Relaxed structures: I41/amd WB(001) on P-31c Ti6O(10-10)

10 cells of WB(001) on 2 of Ti6O(10-10), with [130] along [0001]; the film is strained by +3.2% and −4.5% in the plane and +0.7% along its normal. The learned potential PET-MAD placed the film on the substrate, for up to three pairs of terminations. DFT then relaxed up to 6 Å on each side of the interface, with the rest of the substrate held and the rest of the film rigid, and the same atoms of each slab alone.

The interface (60 B, 12 O, 72 Ti and 60 W atoms), relaxed in r2SCAN+rVV10:
204
Lattice="0 9.4372 0 -10.1944 0 0 0 0 38.4" pbc="T T F"
O -10.185 7.078 6.849
O -5.087 7.078 6.849
Ti -8.707 1.253 6.918
Ti -3.61 1.253 6.918
Ti -6.582 3.466 6.92
Ti -1.485 3.466 6.92
Ti -8.684 5.857 6.912
Ti -3.586 5.857 6.912
Ti -6.587 8.302 6.899
Ti -1.49 8.302 6.899
O -7.645 2.36 8.244
O -2.548 2.36 8.244
Ti -6.056 5.842 8.194
Ti -0.959 5.842 8.194
Ti -9.215 8.318 8.191
Ti -4.118 8.318 8.191
Ti -5.946 1.101 8.365
Ti -0.849 1.101 8.365
Ti -9.343 3.613 8.37
Ti -4.245 3.613 8.37
Ti -8.466 1.135 9.737
Ti -3.369 1.135 9.737
Ti -6.818 3.584 9.733
Ti -1.721 3.584 9.733
Ti -8.565 5.88 9.8
Ti -3.468 5.88 9.8
Ti -6.726 8.269 9.796
Ti -1.628 8.269 9.796
Ti -5.976 5.834 11.23
Ti -0.879 5.834 11.23
O -7.645 7.077 11.232
O -2.548 7.077 11.232
Ti -9.314 8.318 11.229
Ti -4.217 8.318 11.229
Ti -5.948 1.14 11.257
Ti -0.851 1.14 11.257
Ti -9.339 3.579 11.261
Ti -4.242 3.579 11.261
Ti -8.514 1.123 12.709
Ti -3.417 1.123 12.709
O -5.097 2.359 12.702
O 0 2.359 12.702
Ti -6.778 3.596 12.709
Ti -1.681 3.596 12.709
Ti -8.481 5.841 12.69
Ti -3.383 5.841 12.69
Ti -6.811 8.315 12.69
Ti -1.714 8.315 12.69
Ti -5.923 1.112 14.126
Ti -0.941 1.128 14.097
Ti -9.296 3.584 14.147
Ti -4.28 3.592 14.14
Ti -0.816 5.812 14.086
Ti -9.341 8.399 14.137
Ti -5.964 5.841 14.334
Ti -4.212 8.256 14.297
O -10.175 7.106 15.432
Ti -1.862 3.559 15.579
Ti -8.383 5.854 15.624
Ti -8.281 1.154 15.678
Ti -1.77 8.313 15.699
Ti -3.68 1.149 15.815
Ti -3.507 5.731 15.784
O -5.087 7.028 15.801
Ti -6.642 8.367 15.754
Ti -6.502 3.545 15.973
Ti -0.772 1.187 16.731
Ti -0.777 5.803 16.725
Ti -9.295 8.261 16.828
Ti -9.304 3.524 16.87
O -2.492 2.385 17.149
O -7.596 2.317 17.262
Ti -4.311 8.126 17.429
Ti -5.984 5.864 17.48
Ti -5.88 1.246 17.929
Ti -4.243 3.47 17.993
Ti -3.031 0.89 18.398
Ti -8.857 1.04 18.44
Ti -1.457 3.662 18.39
Ti -2.641 6.204 18.478
Ti -6.958 8.309 18.464
Ti -0.984 8.537 18.476
Ti -9.22 5.699 18.56
Ti -7.381 3.586 18.923
B -9.646 3.198 19.183
B -2.949 8.322 19.82
B -7.069 0.852 20.002
B -5.092 4.577 20.015
B -4.054 1.782 20.083
B -6.013 7.388 20.241
B -0.821 2.682 20.317
B -10.091 9.363 20.336
B -1.854 5.442 20.355
B -9.083 6.471 20.539
W -4.989 9.271 20.519
W -2.976 3.622 20.641
W -1.913 0.798 20.734
W -7.039 5.591 20.722
W -4.008 6.449 20.68
W -5.93 2.659 20.782
W -0.929 7.362 20.798
W -8.159 8.392 20.758
W -9.023 1.809 20.913
W -10.045 4.573 20.909
W -6.997 0.809 22.533
W -3.981 1.734 22.511
W -4.995 4.586 22.529
W -2.978 8.348 22.491
W -0.957 2.698 22.633
W -8.002 3.668 22.585
W -1.993 5.496 22.617
W -5.999 7.43 22.551
W -10.105 9.303 22.637
W -9.045 6.481 22.703
B -4.983 9.298 23.235
B -1.954 0.793 23.256
B -9.056 1.762 23.292
B -5.986 2.699 23.263
B -2.985 3.617 23.266
B -10.1 4.585 23.311
B -6.999 5.552 23.277
B -3.985 6.47 23.255
B -0.946 7.395 23.27
B -8.033 8.375 23.279
B -3.471 0.325 24.273
B -7.517 2.218 24.305
B -4.481 3.163 24.286
B -5.498 6.002 24.304
B -2.461 6.948 24.303
B -6.515 8.835 24.311
B -0.419 1.282 24.356
B -1.44 4.105 24.359
B -8.552 5.054 24.38
B -9.581 7.896 24.386
W -8.541 0.349 25.04
W -5.491 1.278 25.014
W -2.476 2.207 25.034
W -9.561 3.167 25.039
W -6.507 4.112 25.03
W -3.484 5.053 25.034
W -4.478 7.887 25.017
W -1.453 8.82 25.028
W -0.429 6.001 25.059
W -7.507 6.953 25.057
W -3.464 0.336 26.815
W -0.406 1.279 26.815
W -7.542 2.223 26.815
W -4.484 3.167 26.815
W -1.425 4.11 26.815
W -8.562 5.054 26.815
W -5.503 5.998 26.815
W -2.445 6.941 26.815
W -9.581 7.885 26.815
W -6.523 8.829 26.815
B -8.563 0.337 27.53
B -5.505 1.28 27.53
B -2.447 2.224 27.53
B -9.583 3.168 27.53
B -6.525 4.112 27.53
B -3.466 5.055 27.53
B -0.408 5.999 27.53
B -7.544 6.943 27.53
B -4.486 7.887 27.53
B -1.427 8.83 27.53
B -1.938 0.809 28.602
B -9.074 1.753 28.602
B -6.015 2.697 28.602
B -2.957 3.64 28.602
B -10.093 4.584 28.602
B -7.035 5.528 28.602
B -3.977 6.471 28.602
B -0.918 7.415 28.602
B -8.054 8.359 28.602
B -4.996 9.303 28.602
W -7.032 0.808 29.245
W -3.974 1.752 29.245
W -0.916 2.696 29.245
W -8.052 3.639 29.245
W -4.993 4.583 29.245
W -1.935 5.527 29.245
W -9.071 6.47 29.245
W -6.013 7.414 29.245
W -2.955 8.358 29.245
W -10.091 9.302 29.245
W -1.937 0.809 31.082
W -9.073 1.753 31.082
W -6.015 2.697 31.082
W -2.957 3.64 31.082
W -10.093 4.584 31.082
W -7.034 5.528 31.082
W -3.976 6.472 31.082
W -0.918 7.415 31.082
W -8.054 8.359 31.082
W -4.995 9.303 31.082
B -7.035 0.81 31.568
B -3.977 1.753 31.568
B -0.919 2.697 31.568
B -8.055 3.641 31.568
B -4.997 4.585 31.568
B -1.938 5.528 31.568
B -9.074 6.472 31.568
B -6.016 7.416 31.568
B -2.958 8.36 31.568
B -10.094 9.303 31.568

The strained slab of I41/amd WB(001) alone (60 B and 60 W atoms), relaxed in r2SCAN+rVV10:
120
Lattice="0 9.4372 0 -10.1944 0 0 0 0 25.6" pbc="T T F"
B -7.032 0.806 7.177
B -3.973 1.75 7.177
B -0.915 2.694 7.177
B -8.051 3.638 7.177
B -4.993 4.581 7.177
B -1.934 5.525 7.177
B -9.07 6.469 7.177
B -6.012 7.413 7.177
B -2.954 8.356 7.177
B -10.09 9.3 7.177
W -1.935 0.807 7.652
W -9.071 1.75 7.652
W -6.012 2.694 7.652
W -2.954 3.638 7.652
W -10.09 4.582 7.652
W -7.032 5.525 7.652
W -3.973 6.469 7.652
W -0.915 7.413 7.652
W -8.051 8.356 7.652
W -4.993 9.3 7.652
W -7.032 0.806 9.47
W -3.973 1.75 9.47
W -0.915 2.694 9.47
W -8.051 3.638 9.47
W -4.993 4.581 9.47
W -1.934 5.525 9.47
W -9.07 6.469 9.47
W -6.012 7.412 9.47
W -2.954 8.356 9.47
W -10.09 9.3 9.47
B -1.934 0.806 10.136
B -9.07 1.75 10.136
B -6.012 2.694 10.136
B -2.954 3.638 10.136
B -10.09 4.581 10.136
B -7.032 5.525 10.136
B -3.973 6.469 10.136
B -0.915 7.412 10.136
B -8.051 8.356 10.136
B -4.993 9.3 10.136
B -3.463 0.335 11.214
B -0.405 1.278 11.213
B -7.541 2.222 11.214
B -4.483 3.166 11.214
B -1.424 4.109 11.213
B -8.56 5.053 11.214
B -5.502 5.997 11.213
B -2.444 6.941 11.214
B -9.58 7.884 11.214
B -6.521 8.828 11.213
W -8.56 0.335 11.909
W -5.502 1.278 11.909
W -2.444 2.222 11.909
W -9.58 3.166 11.909
W -6.521 4.11 11.909
W -3.463 5.053 11.909
W -0.405 5.997 11.909
W -7.541 6.941 11.909
W -4.483 7.884 11.909
W -1.424 8.828 11.909
W -3.463 0.335 13.69
W -0.404 1.278 13.69
W -7.54 2.222 13.69
W -4.482 3.166 13.69
W -1.424 4.109 13.69
W -8.56 5.053 13.69
W -5.501 5.997 13.69
W -2.443 6.941 13.69
W -9.579 7.884 13.69
W -6.521 8.828 13.69
B -8.562 0.336 14.406
B -5.503 1.28 14.406
B -2.445 2.223 14.406
B -9.581 3.167 14.406
B -6.523 4.111 14.406
B -3.465 5.054 14.406
B -0.406 5.998 14.406
B -7.542 6.942 14.406
B -4.484 7.886 14.406
B -1.426 8.829 14.406
B -1.936 0.808 15.478
B -9.072 1.752 15.478
B -6.014 2.696 15.478
B -2.955 3.639 15.478
B -10.091 4.583 15.478
B -7.033 5.527 15.478
B -3.975 6.471 15.478
B -0.916 7.414 15.478
B -8.053 8.358 15.478
B -4.994 9.302 15.478
W -7.031 0.807 16.12
W -3.972 1.751 16.12
W -0.914 2.695 16.12
W -8.05 3.638 16.12
W -4.992 4.582 16.12
W -1.933 5.526 16.12
W -9.069 6.469 16.12
W -6.011 7.413 16.12
W -2.953 8.357 16.12
W -10.089 9.301 16.12
W -1.935 0.808 17.957
W -9.072 1.752 17.957
W -6.013 2.696 17.957
W -2.955 3.639 17.957
W -10.091 4.583 17.957
W -7.033 5.527 17.957
W -3.974 6.471 17.957
W -0.916 7.414 17.957
W -8.052 8.358 17.957
W -4.994 9.302 17.957
B -7.034 0.809 18.443
B -3.975 1.753 18.443
B -0.917 2.696 18.443
B -8.053 3.64 18.443
B -4.995 4.584 18.443
B -1.937 5.527 18.443
B -9.073 6.471 18.443
B -6.014 7.415 18.443
B -2.956 8.359 18.443
B -10.092 9.302 18.443

The interface (60 B, 12 O, 72 Ti and 60 W atoms), relaxed in r2SCAN+rVV10:
204
Lattice="0 9.4372 0 -10.1944 0 0 0 0 38.4" pbc="T T F"
Ti -6.714 3.778 6.553
Ti -1.617 3.778 6.553
Ti -8.522 5.8 6.565
Ti -3.425 5.8 6.565
O -7.586 7.058 7.794
O -2.488 7.058 7.794
Ti -6.151 1.264 7.905
Ti -1.054 1.264 7.905
Ti -9.365 3.537 7.885
Ti -4.268 3.537 7.885
Ti -5.892 5.938 7.935
Ti -0.794 5.938 7.935
Ti -9.185 8.305 7.931
Ti -4.088 8.305 7.931
Ti -6.743 8.319 9.221
Ti -1.645 8.319 9.221
O -5.118 2.33 9.318
O -0.021 2.33 9.318
Ti -6.777 3.589 9.347
Ti -1.68 3.589 9.347
Ti -8.445 5.85 9.32
Ti -3.348 5.85 9.32
Ti -8.518 1.127 9.358
Ti -3.42 1.127 9.358
Ti -5.939 1.117 10.766
Ti -0.842 1.117 10.766
Ti -9.377 3.575 10.772
Ti -4.28 3.575 10.772
Ti -5.942 5.868 10.817
Ti -0.845 5.868 10.817
Ti -9.301 8.276 10.798
Ti -4.203 8.276 10.798
Ti -8.514 5.841 12.25
Ti -3.417 5.841 12.25
Ti -6.778 8.315 12.25
Ti -1.681 8.315 12.25
Ti -8.481 1.123 12.269
Ti -3.383 1.123 12.269
Ti -6.811 3.596 12.269
Ti -1.714 3.596 12.269
O -5.097 7.078 12.256
O 0 7.078 12.256
Ti -5.965 1.123 13.734
Ti -0.868 1.123 13.734
O -7.646 2.359 13.728
O -2.549 2.359 13.728
Ti -9.326 3.596 13.734
Ti -4.229 3.596 13.734
Ti -5.932 5.841 13.715
Ti -0.835 5.841 13.715
Ti -9.36 8.315 13.715
Ti -4.262 8.315 13.715
Ti -8.495 1.11 15.148
Ti -3.38 1.118 15.129
Ti -1.705 3.603 15.107
Ti -6.828 3.6 15.151
Ti -8.467 5.87 15.248
Ti -3.378 5.875 15.237
Ti -1.643 8.374 15.331
Ti -6.743 8.374 15.359
Ti -4.229 8.225 16.539
Ti -6.133 1.478 16.567
Ti -1.035 1.461 16.552
Ti -5.957 5.78 16.572
Ti -0.909 5.752 16.574
O -2.522 7.071 16.645
Ti -9.362 8.173 16.558
Ti -9.117 3.638 16.657
Ti -3.89 3.593 16.653
O -7.621 7.061 16.66
O -9.808 2.235 17.848
O -4.672 2.152 17.781
Ti -7.367 8.213 18.428
Ti -2.17 8.187 18.409
Ti -7.941 5.564 18.534
Ti -2.933 5.625 18.494
Ti -2.961 1.472 18.63
Ti -1.103 3.468 18.647
Ti -0.188 0.455 18.736
Ti -8.011 1.761 18.723
Ti -5.791 3.627 18.689
Ti -5.43 0.449 18.778
Ti -10.152 6.742 18.822
Ti -4.997 6.891 18.768
B -1.252 1.828 20.418
B -6.436 6.526 20.445
B -3.314 7.441 20.36
B -7.358 9.426 20.393
B -2.259 4.649 20.533
B -0.275 8.411 20.476
B -4.288 0.884 20.622
B -9.362 5.556 20.578
B -8.376 2.747 20.738
B -5.315 3.696 20.807
W -3.256 2.809 21.022
W -1.29 6.516 21.048
W -8.419 7.484 21.004
W -2.293 9.367 21.01
W -9.386 0.877 21.107
W -6.332 1.835 21.113
W -0.189 3.708 21.113
W -7.357 4.608 21.089
W -4.35 5.574 21.063
W -5.378 8.409 21.056
W -4.295 0.877 22.906
W -1.262 1.813 22.857
W -2.275 4.647 22.894
W -9.388 5.602 22.914
W -6.353 6.534 22.878
W -3.301 7.474 22.857
W -0.252 8.412 22.872
W -7.377 9.363 22.883
W -8.381 2.75 22.982
W -5.325 3.699 22.99
B -9.421 0.865 23.593
B -6.346 1.808 23.613
B -3.284 2.765 23.591
B -0.23 3.703 23.581
B -7.366 4.648 23.605
B -4.32 5.598 23.589
B -1.256 6.528 23.576
B -8.399 7.48 23.574
B -5.328 8.423 23.574
B -2.273 9.36 23.567
B -0.749 0.397 24.62
B -1.764 3.228 24.624
B -2.789 6.07 24.623
B -9.926 7.009 24.639
B -6.862 7.947 24.622
B -3.8 8.89 24.63
B -7.873 1.33 24.67
B -4.813 2.273 24.681
B -8.905 4.183 24.678
B -5.847 5.13 24.671
W -2.769 1.341 25.348
W -0.753 5.119 25.346
W -4.822 7.012 25.349
W -1.77 7.951 25.342
W -8.903 8.887 25.348
W -5.844 0.386 25.357
W -9.94 2.282 25.355
W -6.863 3.23 25.386
W -3.787 4.181 25.363
W -7.881 6.069 25.359
W -0.745 0.399 27.131
W -7.881 1.343 27.131
W -4.823 2.286 27.131
W -1.765 3.23 27.131
W -8.901 4.174 27.131
W -5.843 5.118 27.131
W -2.784 6.061 27.131
W -9.92 7.005 27.131
W -6.862 7.949 27.131
W -3.804 8.893 27.131
B -5.845 0.4 27.847
B -2.786 1.344 27.847
B -9.922 2.288 27.847
B -6.864 3.232 27.847
B -3.806 4.175 27.847
B -0.747 5.119 27.847
B -7.883 6.063 27.847
B -4.825 7.006 27.847
B -1.767 7.95 27.847
B -8.903 8.894 27.847
B -9.413 0.873 28.919
B -6.355 1.816 28.919
B -3.297 2.76 28.919
B -0.238 3.704 28.919
B -7.374 4.647 28.919
B -4.316 5.591 28.919
B -1.258 6.535 28.919
B -8.394 7.479 28.919
B -5.335 8.422 28.919
B -2.277 9.366 28.919
W -4.314 0.872 29.561
W -1.255 1.815 29.561
W -8.391 2.759 29.561
W -5.333 3.703 29.561
W -2.275 4.646 29.561
W -9.411 5.59 29.561
W -6.352 6.534 29.561
W -3.294 7.478 29.561
W -0.236 8.421 29.561
W -7.372 9.365 29.561
W -9.413 0.873 31.398
W -6.354 1.817 31.398
W -3.296 2.76 31.398
W -0.238 3.704 31.398
W -7.374 4.648 31.398
W -4.315 5.591 31.398
W -1.257 6.535 31.398
W -8.393 7.479 31.398
W -5.335 8.422 31.398
W -2.277 9.366 31.398
B -4.317 0.873 31.884
B -1.258 1.817 31.884
B -8.394 2.761 31.884
B -5.336 3.704 31.884
B -2.278 4.648 31.884
B -9.414 5.592 31.884
B -6.356 6.536 31.884
B -3.297 7.479 31.884
B -0.239 8.423 31.884
B -7.375 9.367 31.884

The interface (60 B, 12 O, 72 Ti and 60 W atoms), relaxed in r2SCAN+rVV10:
204
Lattice="0 9.4372 0 -10.1944 0 0 0 0 38.4" pbc="T T F"
Ti -8.645 1.122 6.764
Ti -3.547 1.122 6.764
Ti -6.627 3.595 6.753
Ti -1.53 3.595 6.753
Ti -8.715 5.871 6.771
Ti -3.618 5.871 6.771
Ti -6.573 8.279 6.769
Ti -1.476 8.279 6.769
O -7.645 7.079 8.043
O -2.548 7.079 8.043
Ti -5.956 1.168 8.162
Ti -0.859 1.168 8.162
Ti -9.328 3.553 8.173
Ti -4.231 3.553 8.173
Ti -5.961 5.829 8.198
Ti -0.864 5.829 8.198
Ti -9.328 8.325 8.2
Ti -4.23 8.325 8.2
Ti -8.523 1.154 9.634
Ti -3.426 1.154 9.634
O -5.096 2.357 9.647
O 0.001 2.357 9.647
Ti -6.771 3.561 9.631
Ti -1.673 3.561 9.631
Ti -8.476 5.87 9.589
Ti -3.379 5.87 9.589
Ti -6.809 8.292 9.582
Ti -1.712 8.292 9.582
Ti -5.929 1.119 11.087
Ti -0.832 1.119 11.087
Ti -9.358 3.599 11.083
Ti -4.261 3.599 11.083
Ti -5.952 5.859 11.108
Ti -0.855 5.859 11.108
Ti -9.334 8.296 11.112
Ti -4.237 8.296 11.112
Ti -8.481 1.123 12.575
Ti -3.383 1.123 12.575
Ti -6.811 3.596 12.575
Ti -1.714 3.596 12.575
Ti -8.514 5.841 12.556
Ti -3.417 5.841 12.556
O -5.097 7.078 12.562
O 0 7.078 12.562
Ti -6.778 8.315 12.556
Ti -1.681 8.315 12.556
Ti -5.963 1.114 14.033
O -7.647 2.36 14.007
O -2.549 2.36 14.017
Ti -9.331 3.606 14.03
Ti -5.941 5.848 14.005
Ti -0.845 5.864 14.023
Ti -9.351 8.309 14.005
Ti -4.253 8.294 14.022
Ti -0.872 1.109 14.065
Ti -4.228 3.611 14.061
Ti -8.483 1.132 15.439
Ti -3.392 1.124 15.446
Ti -6.811 3.59 15.438
Ti -1.709 3.599 15.445
Ti -8.499 5.892 15.511
Ti -6.798 8.266 15.51
Ti -3.394 5.902 15.567
Ti -1.708 8.257 15.567
Ti -6.038 1.046 16.949
Ti -9.26 3.677 16.946
Ti -5.999 5.787 16.913
Ti -9.299 8.373 16.91
Ti -0.963 1.036 17.001
Ti -4.141 3.686 17.001
Ti -0.898 5.796 16.977
O -7.649 7.08 17.021
Ti -4.206 8.363 16.974
O -2.551 7.08 17.131
O -5.097 2.344 17.997
O -0.008 2.38 17.994
Ti -3.512 1.202 18.506
Ti -1.591 3.522 18.506
Ti -8.539 5.933 18.472
Ti -6.76 8.228 18.471
Ti -8.641 1.252 18.561
Ti -6.66 3.473 18.56
Ti -3.573 5.995 18.572
Ti -1.531 8.166 18.57
B -6.676 0.515 20.083
B -8.623 4.212 20.084
B -1.601 5.241 20.061
B -3.502 8.924 20.064
B -2.552 2.363 20.299
B -7.65 7.082 20.293
B -9.702 1.453 20.549
B -5.597 3.274 20.548
B -4.579 6.157 20.534
B -0.524 8.007 20.534
W -6.592 5.224 20.701
W -8.705 8.94 20.707
W -1.517 0.497 20.754
W -3.586 4.229 20.755
W -9.748 6.091 20.789
W -5.549 8.073 20.788
W -4.571 1.388 20.925
W -7.649 2.364 20.886
W -0.533 3.338 20.926
W -2.552 7.082 20.929
W -6.659 0.457 22.644
W -8.639 4.27 22.644
W -7.649 7.082 22.617
W -9.655 1.396 22.742
W -2.552 2.364 22.66
W -5.643 3.331 22.741
W -1.553 5.183 22.66
W -4.578 6.124 22.735
W -0.527 8.04 22.735
W -3.551 8.982 22.661
B -9.692 6.139 23.333
B -5.606 8.025 23.333
B -1.534 0.487 23.369
B -4.616 1.426 23.354
B -7.649 2.364 23.383
B -0.488 3.302 23.354
B -3.57 4.24 23.369
B -6.637 5.215 23.363
B -2.552 7.082 23.393
B -8.661 8.95 23.361
B -3.058 0.95 24.411
B -6.129 1.887 24.426
B -9.17 2.84 24.427
B -2.046 3.777 24.411
B -8.154 5.674 24.39
B -1.021 6.608 24.428
B -4.083 7.556 24.429
B -7.144 8.491 24.389
B -0.003 0.001 24.472
B -5.101 4.726 24.472
W -5.105 0.003 25.116
W -8.138 0.942 25.148
W -1.036 1.901 25.137
W -4.069 2.826 25.137
W -7.16 3.785 25.148
W -10.193 4.725 25.116
W -3.047 5.662 25.147
W -6.139 6.623 25.131
W -9.16 7.542 25.13
W -2.057 8.502 25.147
W -0.004 0.004 26.909
W -3.062 0.948 26.909
W -6.12 1.892 26.909
W -9.179 2.835 26.909
W -2.043 3.779 26.909
W -5.101 4.723 26.909
W -8.159 5.667 26.909
W -1.023 6.61 26.909
W -4.082 7.554 26.909
W -7.14 8.498 26.909
B -5.099 0.005 27.624
B -8.157 0.949 27.624
B -1.021 1.893 27.624
B -4.08 2.837 27.624
B -7.138 3.78 27.624
B -0.002 4.724 27.624
B -3.06 5.668 27.624
B -6.118 6.612 27.624
B -9.177 7.555 27.624
B -2.041 8.499 27.624
B -1.53 0.478 28.697
B -4.589 1.422 28.697
B -7.647 2.365 28.697
B -0.511 3.309 28.697
B -3.569 4.253 28.697
B -6.628 5.196 28.697
B -9.686 6.14 28.697
B -2.55 7.084 28.697
B -5.608 8.028 28.697
B -8.666 8.971 28.697
W -6.63 0.477 29.339
W -9.688 1.42 29.339
W -2.552 2.364 29.339
W -5.611 3.308 29.339
W -8.669 4.252 29.339
W -1.533 5.195 29.339
W -4.591 6.139 29.339
W -7.649 7.083 29.339
W -0.513 8.027 29.339
W -3.572 8.97 29.339
W -1.531 0.478 31.176
W -4.589 1.422 31.176
W -7.647 2.365 31.176
W -0.511 3.309 31.176
W -3.57 4.253 31.176
W -6.628 5.197 31.176
W -9.686 6.14 31.176
W -2.55 7.084 31.176
W -5.609 8.028 31.176
W -8.667 8.971 31.176
B -6.627 0.478 31.662
B -9.685 1.422 31.662
B -2.549 2.366 31.662
B -5.607 3.31 31.662
B -8.666 4.253 31.662
B -1.53 5.197 31.662
B -4.588 6.141 31.662
B -7.646 7.084 31.662
B -0.51 8.028 31.662
B -3.569 8.972 31.662
